Relaxed structures: Fd-3m LaMg2(110) on I-42d CdSnAs2(110)

2 cells of LaMg2(110) on 2 of CdSnAs2(110), with [001] along [1-10]; the film is strained by −1.2% and −3.2% in the plane and +1.8% along its normal. The learned potential PET-MAD placed the film on the substrate, for up to three pairs of terminations. DFT then relaxed up to 6 Å on each side of the interface, with the rest of the substrate held and the rest of the film rigid, and the same atoms of each slab alone.

The interface (44 As, 22 Cd, 16 La, 32 Mg and 22 Sn atoms), relaxed in r2SCAN+rVV10:
136
Lattice="5.0674 7.0182 0 -9.7201 7.0182 0 0 0 50.4" pbc="T T F"
As -4.935 6.305 7.585
As 2.459 6.305 7.585
As -0.15 2.714 7.854
As -2.477 9.732 7.854
Cd -5.174 3.846 8.44
Cd 2.219 3.846 8.44
Sn -2.75 7.201 8.444
Sn 4.644 7.2 8.444
Cd -5.932 6.981 9.973
Cd 1.462 6.981 9.973
Sn -1.194 3.55 10.103
As -8.466 6.177 10.135
As -1.072 6.177 10.135
Sn -3.52 10.568 10.103
As -5.974 9.634 10.175
As 1.42 9.633 10.175
Cd -0.014 0.013 12.322
As 0.027 2.658 12.273
Sn 2.511 3.5 12.302
As -4.835 6.132 12.275
As 2.559 6.132 12.275
Cd -2.34 7.031 12.322
As -2.299 9.677 12.273
Sn 0.185 10.518 12.302
As -5.983 9.634 14.433
As 1.411 9.634 14.433
Cd -1.163 3.509 14.453
As -8.494 6.157 14.472
As -1.1 6.157 14.472
Sn -6.023 7.018 14.453
Sn 1.371 7.018 14.453
Cd -3.489 10.527 14.453
Sn 0 0 16.617
As 0.041 2.616 16.636
Cd -4.86 3.509 16.617
Cd 2.534 3.509 16.617
As -4.797 6.157 16.597
As 2.597 6.157 16.597
Sn -2.326 7.018 16.617
As -2.286 9.634 16.636
As -3.634 2.648 18.8
Sn -1.163 3.509 18.781
As -1.123 6.125 18.761
Cd -6.023 7.018 18.781
Cd 1.371 7.018 18.781
As -5.96 9.666 18.8
Sn -3.489 10.527 18.781
As -3.449 13.143 18.761
Cd 0 0 20.945
As 0.063 2.648 20.926
Sn -4.86 3.509 20.945
Sn 2.534 3.509 20.945
Cd -2.326 7.018 20.945
As -2.263 9.666 20.926
As -4.82 6.125 20.964
As 2.574 6.125 20.964
Cd -1.163 3.509 23.109
As -8.494 6.157 23.129
As -1.1 6.157 23.129
Sn -6.023 7.018 23.109
Sn 1.371 7.018 23.109
As -5.983 9.634 23.09
As 1.411 9.634 23.09
Cd -3.489 10.527 23.109
Sn -0.034 0.051 25.226
Cd 2.528 3.65 25.22
As -4.727 6.039 25.228
As -2.178 9.655 25.199
As 0.066 2.654 25.251
As 2.529 6.285 25.347
Sn -2.298 7.05 25.262
Cd 0.358 10.376 25.436
As -5.909 9.581 27.234
Sn -1.218 3.564 27.332
Sn -3.479 10.523 27.282
As -3.484 13.157 27.347
As -1.039 6.186 27.4
Cd -5.918 6.962 27.364
Cd 1.429 7.258 27.659
As -3.699 2.916 27.94
Cd 3.804 6.222 28.82
As 0.243 2.777 29.372
Sn -1.911 9.712 29.445
Sn -6.912 10.567 29.433
Cd -2.355 6.83 29.578
Mg -8.554 7.339 29.868
As -5.805 6.728 30.03
Mg -4.436 4.407 30.06
La -2.203 1.74 30.723
As 0.938 6.389 31.159
As -3.907 10.029 31.271
Mg -6.313 8.74 31.837
Mg 0.841 3.505 31.921
Mg -1.561 5.161 31.859
Mg -3.968 6.966 32.006
La -5.908 12.241 31.996
La -7.078 5.118 32.124
La -0.897 8.556 32.155
Mg -3.986 4.143 33.441
Mg -8.957 7.772 33.443
Mg 0.844 5.977 33.749
Mg -3.963 9.483 33.799
La -0.969 3.343 35.068
La -7.106 10.286 35.146
La -2.278 6.788 35.232
La -5.793 6.885 35.217
Mg 3.409 6.877 35.19
Mg 0.968 8.657 35.235
Mg -1.434 10.391 35.234
Mg -3.908 12.176 35.208
Mg -4.055 4.229 36.795
Mg 0.908 5.989 36.794
Mg -8.915 7.738 36.795
Mg -3.952 9.499 36.794
Mg 0.854 3.345 38.328
Mg -1.585 5.099 38.33
Mg -4.006 6.854 38.328
Mg -6.445 8.608 38.33
La -0.874 8.639 38.338
La -5.734 12.148 38.338
La 2.804 8.622 38.391
La -2.056 12.131 38.391
Mg 0.874 5.936 39.869
Mg -3.986 9.445 39.869
Mg -4.049 4.242 39.964
Mg -8.909 7.751 39.964
La -0.991 3.356 41.347
La -5.851 6.866 41.347
La -2.198 6.807 41.416
Mg 3.349 6.818 41.424
Mg 0.915 8.567 41.419
La -7.058 10.316 41.416
Mg -1.511 10.328 41.424
Mg -3.945 12.076 41.419
Mg 0.803 5.845 42.904
Mg -4.058 9.354 42.904

The strained slab of Fd-3m LaMg2(110) alone (16 La and 32 Mg atoms), relaxed in r2SCAN+rVV10:
48
Lattice="5.0674 7.0182 0 -9.7201 7.0182 0 0 0 25.6" pbc="T T F"
Mg -4.142 4.146 6.597
Mg -9.002 7.656 6.597
Mg 0.811 3.332 8.091
Mg -1.614 5.083 8.091
Mg -4.049 6.841 8.091
La 2.709 8.515 8.08
Mg -6.474 8.593 8.09
La -0.893 8.648 8.149
La -2.15 12.025 8.081
La -5.754 12.158 8.149
Mg 0.875 5.976 9.607
Mg -3.985 9.486 9.607
Mg -4.116 4.183 9.672
Mg -8.976 7.693 9.672
La -0.99 3.391 11.175
La -2.217 6.814 11.191
La -5.851 6.9 11.175
Mg 3.347 6.852 11.209
Mg 0.929 8.598 11.208
La -7.077 10.323 11.191
Mg -1.513 10.361 11.209
Mg -3.931 12.107 11.208
Mg -4.087 4.22 12.805
Mg 0.876 5.98 12.804
Mg -8.947 7.729 12.805
Mg -3.984 9.489 12.804
Mg 0.822 3.336 14.338
Mg -1.617 5.09 14.34
Mg -4.038 6.845 14.338
Mg -6.477 8.599 14.34
La -0.906 8.629 14.348
La -5.766 12.138 14.348
La 2.772 8.613 14.402
La -2.088 12.122 14.402
Mg 0.842 5.927 15.88
Mg -4.018 9.436 15.88
Mg -4.081 4.232 15.974
Mg -8.941 7.742 15.974
La -1.023 3.347 17.358
La -2.23 6.798 17.426
Mg 3.317 6.809 17.434
La -5.883 6.856 17.358
Mg 0.883 8.558 17.429
La -7.09 10.307 17.426
Mg -1.543 10.318 17.434
Mg -3.977 12.067 17.429
Mg 0.77 5.836 18.914
Mg -4.09 9.345 18.914

The interface (44 As, 22 Cd, 16 La, 32 Mg and 22 Sn atoms), relaxed in r2SCAN+rVV10:
136
Lattice="5.0674 7.0182 0 -9.7201 7.0182 0 0 0 48" pbc="T T F"
As -4.935 6.305 6.694
As 2.459 6.305 6.694
As -0.15 2.714 6.964
As -2.477 9.732 6.964
Cd -5.174 3.846 7.55
Cd 2.219 3.846 7.55
Sn -2.75 7.201 7.554
Sn 4.644 7.2 7.554
Cd -5.932 6.981 9.083
Cd 1.462 6.981 9.083
Sn -1.194 3.55 9.213
As -8.466 6.177 9.245
As -1.072 6.177 9.245
Sn -3.52 10.568 9.213
As -5.974 9.634 9.285
As 1.42 9.633 9.285
Cd -0.014 0.013 11.431
As 0.027 2.658 11.383
Sn 2.511 3.5 11.412
As -4.835 6.132 11.385
As 2.559 6.132 11.385
Cd -2.34 7.031 11.431
As -2.299 9.677 11.383
Sn 0.185 10.518 11.412
As -5.983 9.634 13.543
As 1.411 9.634 13.543
Cd -1.163 3.509 13.562
As -8.494 6.157 13.582
As -1.1 6.157 13.582
Sn -6.023 7.018 13.562
Sn 1.371 7.018 13.562
Cd -3.489 10.527 13.562
Sn 0 0 15.726
As 0.041 2.616 15.746
Cd -4.86 3.509 15.726
Cd 2.534 3.509 15.726
As -4.797 6.157 15.707
As 2.597 6.157 15.707
Sn -2.326 7.018 15.726
As -2.286 9.634 15.746
As -3.634 2.648 17.91
Sn -1.163 3.509 17.89
As -1.123 6.125 17.871
Cd -6.023 7.018 17.89
Cd 1.371 7.018 17.89
As -5.96 9.666 17.91
Sn -3.489 10.527 17.89
As -3.449 13.143 17.871
As 0.063 2.648 20.035
As -2.263 9.666 20.035
Cd 0 0 20.055
Sn -4.86 3.509 20.055
Sn 2.534 3.509 20.055
As -4.82 6.125 20.074
As 2.574 6.125 20.074
Cd -2.326 7.018 20.055
Cd -1.163 3.509 22.219
As -8.494 6.157 22.238
As -1.1 6.157 22.238
Sn -6.023 7.018 22.219
Sn 1.371 7.018 22.219
As -5.983 9.634 22.199
As 1.411 9.634 22.199
Cd -3.489 10.527 22.219
Cd 2.34 3.603 24.195
Sn -2.356 7.012 24.342
As -2.05 9.629 24.283
As -0.057 2.599 24.39
As -4.801 6.068 24.409
As 2.574 6.228 24.402
Sn -9.696 7.03 24.401
Cd -4.572 3.398 24.633
As -5.864 9.539 26.056
Sn -3.502 10.571 26.22
As -0.986 6.084 26.337
Cd 1.339 7.477 26.396
Cd -6.018 6.931 26.656
As -3.554 13.171 26.696
Sn -0.831 3.414 26.8
As -3.536 2.997 27.162
Sn 2.212 3.131 27.958
Cd -2.757 6.704 28.13
As 2.041 5.731 28.407
As -2.941 9.398 28.524
Cd -5.047 12.426 29.002
Sn -0.347 9.035 29.152
As -5.578 6.657 29.414
As -0.72 3.232 29.749
Mg -0.415 6.013 30.004
La -8.347 7.953 30.213
Mg -5.257 9.484 30.239
La -3.519 4.396 30.318
La 2.555 7.884 30.257
La -2.187 11.407 30.586
Mg 1.996 4.313 30.703
Mg -2.826 7.728 30.76
Mg -5.163 12.316 32.039
Mg -5.327 7.009 32.127
Mg -0.293 8.724 32.163
Mg -0.388 3.572 32.305
Mg -0.429 0.866 33.626
La -6.906 9.748 33.647
Mg -2.894 2.602 33.675
Mg -5.303 4.38 33.697
Mg -7.746 6.153 33.684
La -2.161 6.216 33.741
La -3.433 9.533 33.687
La 1.51 6.095 33.755
Mg -0.369 3.479 35.289
Mg -5.265 6.993 35.307
Mg -0.273 8.774 35.293
Mg -5.112 12.299 35.287
La -3.454 4.347 36.889
Mg 2.105 4.375 36.875
Mg -0.323 6.131 36.877
La -8.314 7.856 36.889
Mg -2.755 7.884 36.875
La 2.805 7.916 36.89
Mg -5.183 9.64 36.877
La -2.055 11.425 36.89
Mg -0.363 3.51 38.436
Mg -5.223 7.019 38.436
Mg -0.283 8.746 38.436
Mg -5.143 12.255 38.436
Mg -0.435 0.862 40.001
Mg -2.861 2.622 39.999
Mg -5.295 4.371 40.001
Mg -7.721 6.131 39.999
La 1.499 6.083 39.975
La -2.15 6.17 39.977
La -3.361 9.592 39.975
La -7.009 9.679 39.977
Mg -0.314 3.583 41.487
Mg -5.174 7.092 41.487
Mg -0.332 8.662 41.487
Mg -5.192 12.171 41.487

The strained slab of Fd-3m LaMg2(110) alone (16 La and 32 Mg atoms), relaxed in r2SCAN+rVV10:
48
Lattice="5.0674 7.0182 0 -9.7201 7.0182 0 0 0 24" pbc="T T F"
Mg 2.141 4.345 6.549
Mg -0.289 6.099 6.549
Mg -2.719 7.854 6.549
Mg -5.149 9.608 6.549
La -3.389 4.365 6.645
La 2.811 7.834 6.646
La -8.249 7.874 6.645
La -2.049 11.343 6.646
Mg -0.368 3.43 8.003
Mg -5.228 6.939 8.003
Mg -0.209 8.77 8.003
Mg -5.069 12.279 8.003
La 1.517 6.039 9.547
La -2.094 6.16 9.547
La -3.343 9.549 9.547
La -6.954 9.669 9.547
Mg -0.392 0.836 9.608
Mg -2.822 2.591 9.609
Mg -5.252 4.345 9.608
Mg -7.682 6.1 9.609
Mg -0.339 3.468 11.181
Mg -5.199 6.978 11.181
Mg -0.238 8.732 11.182
Mg -5.098 12.242 11.182
Mg 2.142 4.345 12.75
Mg -2.718 7.854 12.75
La -3.418 4.317 12.763
Mg -0.287 6.101 12.751
La -8.278 7.826 12.763
La 2.842 7.886 12.764
Mg -5.147 9.61 12.751
La -2.018 11.395 12.764
Mg -0.327 3.479 14.31
Mg -5.187 6.989 14.31
Mg -0.246 8.716 14.31
Mg -5.106 12.225 14.31
La 1.535 6.053 15.85
La -3.325 9.562 15.85
Mg -0.399 0.832 15.875
Mg -2.824 2.592 15.873
Mg -5.259 4.341 15.875
Mg -7.684 6.101 15.873
La -2.113 6.14 15.851
La -6.973 9.649 15.851
Mg -0.278 3.553 17.361
Mg -5.138 7.062 17.361
Mg -0.296 8.632 17.362
Mg -5.156 12.141 17.362

The interface (44 As, 22 Cd, 16 La, 32 Mg and 22 Sn atoms), relaxed in r2SCAN+rVV10:
136
Lattice="5.0674 7.0182 0 -9.7201 7.0182 0 0 0 48" pbc="T T F"
As -4.935 6.305 7.087
As 2.459 6.305 7.087
As -0.15 2.714 7.356
As -2.477 9.732 7.356
Cd -5.174 3.846 7.942
Cd 2.219 3.846 7.942
Sn -2.75 7.201 7.946
Sn 4.644 7.2 7.946
Cd -5.932 6.981 9.475
Cd 1.462 6.981 9.475
Sn -1.194 3.55 9.605
As -8.466 6.177 9.637
As -1.072 6.177 9.637
Sn -3.52 10.568 9.605
As -5.974 9.634 9.677
As 1.42 9.633 9.677
Cd -0.014 0.013 11.823
As 0.027 2.658 11.775
Sn 2.511 3.5 11.804
As -4.835 6.132 11.777
As 2.559 6.132 11.777
Cd -2.34 7.031 11.823
As -2.299 9.677 11.775
Sn 0.185 10.518 11.804
As -5.983 9.634 13.935
As 1.411 9.634 13.935
Cd -1.163 3.509 13.955
As -8.494 6.157 13.974
As -1.1 6.157 13.974
Sn -6.023 7.018 13.955
Sn 1.371 7.018 13.955
Cd -3.489 10.527 13.955
Sn 0 0 16.119
As 0.041 2.616 16.138
Cd -4.86 3.509 16.119
Cd 2.534 3.509 16.119
As -4.797 6.157 16.099
As 2.597 6.157 16.099
Sn -2.326 7.018 16.119
As -2.286 9.634 16.138
As -3.634 2.648 18.302
Sn -1.163 3.509 18.283
As -1.123 6.125 18.263
Cd -6.023 7.018 18.283
Cd 1.371 7.018 18.283
As -5.96 9.666 18.302
Sn -3.489 10.527 18.283
As -3.449 13.143 18.263
Cd 0 0 20.447
As 0.063 2.648 20.427
Sn -4.86 3.509 20.447
Sn 2.534 3.509 20.447
Cd -2.326 7.018 20.447
As -2.263 9.666 20.427
As -4.82 6.125 20.466
As 2.574 6.125 20.466
Cd -1.163 3.509 22.611
As -8.494 6.157 22.63
As -1.1 6.157 22.63
Sn -6.023 7.018 22.611
Sn 1.371 7.018 22.611
As -5.983 9.634 22.592
As 1.411 9.634 22.592
Cd -3.489 10.527 22.611
As 0.195 2.612 24.685
As -4.762 6.165 24.701
Cd 0.144 10.569 24.705
Sn -0.007 0.012 24.764
As 2.573 6.205 24.825
Sn -2.291 7.058 24.77
As -2.317 9.669 24.843
Cd -7.066 10.577 24.803
As -3.574 2.807 26.832
Sn -1.046 3.45 26.807
Cd -6.059 6.845 26.833
As -1.12 6.168 26.914
Cd 1.34 7.191 26.997
Sn -3.617 10.435 27.014
As -3.707 13.081 27.007
As -6.095 9.583 27.052
Cd -7.865 7.689 29.024
As -0.501 2.088 29.123
Sn -3.192 3.907 29.178
As -5.036 5.896 29.161
Mg 4.192 6.403 29.283
Cd -2.25 6.977 29.276
Sn -6.884 10.827 29.342
As -2.98 10.157 29.608
As 1.279 6.976 29.756
Mg -0.238 4.632 30.014
Mg -5.158 8.357 30.004
Mg -0.377 9.365 30.001
La -7.08 5.434 31.374
La -2.339 1.84 31.563
La 1.478 2.07 31.733
Mg -5.037 10.827 31.661
Mg 2.129 5.462 31.833
La -3.495 5.43 31.893
Mg -0.417 7.057 31.889
Mg -2.744 8.845 31.951
Mg -5.057 13.404 33.238
Mg -0.398 4.507 33.323
Mg -5.267 8.081 33.299
Mg -0.273 9.813 33.315
La -6.928 10.837 34.826
Mg -0.418 1.932 34.882
Mg -2.87 3.655 34.918
Mg -5.319 5.424 34.894
Mg -7.708 7.214 34.868
La -3.377 10.679 34.876
La 1.481 7.149 34.965
La -2.133 7.226 34.979
Mg -0.375 4.555 36.477
Mg -5.235 8.064 36.477
Mg -0.266 9.82 36.477
Mg -5.126 13.329 36.477
Mg 2.106 5.43 37.99
Mg -0.321 7.188 37.99
Mg -2.754 8.939 37.99
Mg -5.181 10.697 37.99
La -2.294 1.901 38.078
La -7.155 5.41 38.078
La -3.42 5.454 38.075
La -8.28 8.963 38.075
Mg -0.336 4.604 39.618
Mg -5.196 8.113 39.618
Mg -0.306 9.768 39.619
Mg -5.166 13.277 39.619
La -2.178 7.178 40.947
La 1.532 7.196 40.941
La -7.038 10.687 40.947
La -3.328 10.705 40.941
Mg -0.432 1.924 41.019
Mg -2.856 3.685 41.017
Mg -5.292 5.434 41.019
Mg -7.716 7.194 41.017

The strained slab of Fd-3m LaMg2(110) alone (16 La and 32 Mg atoms), relaxed in r2SCAN+rVV10:
48
Lattice="5.0674 7.0182 0 -9.7201 7.0182 0 0 0 24" pbc="T T F"
Mg -0.452 4.432 6.528
Mg -5.311 7.942 6.527
Mg -0.182 9.929 6.528
Mg -5.044 13.437 6.527
Mg 2.112 5.426 8.029
Mg -0.317 7.181 8.028
Mg -2.747 8.936 8.028
Mg -5.177 10.69 8.029
La -2.251 1.944 8.155
La -3.45 5.401 8.153
La -7.112 5.454 8.153
La -8.31 8.908 8.152
Mg -0.373 4.544 9.66
Mg -5.233 8.053 9.66
Mg -0.26 9.82 9.66
Mg -5.12 13.329 9.66
Mg -0.42 1.919 11.241
Mg -2.85 3.674 11.241
Mg -5.281 5.428 11.241
La 1.478 7.103 11.208
Mg -7.71 7.183 11.241
La -2.111 7.262 11.208
La -3.382 10.613 11.208
La -6.971 10.772 11.209
Mg -0.37 4.552 12.814
Mg -5.23 8.061 12.814
Mg -0.261 9.817 12.814
Mg -5.121 13.326 12.814
Mg 2.111 5.427 14.327
Mg -0.316 7.185 14.327
Mg -2.749 8.936 14.327
Mg -5.176 10.694 14.327
La -2.29 1.898 14.415
La -7.15 5.407 14.415
La -3.415 5.451 14.412
La -8.275 8.96 14.412
Mg -0.331 4.601 15.955
Mg -5.191 8.11 15.955
Mg -0.301 9.765 15.956
Mg -5.161 13.274 15.956
La -2.173 7.174 17.284
La 1.537 7.193 17.278
La -7.033 10.684 17.284
La -3.323 10.702 17.278
Mg -0.427 1.921 17.356
Mg -2.852 3.682 17.354
Mg -5.288 5.43 17.356
Mg -7.712 7.191 17.354
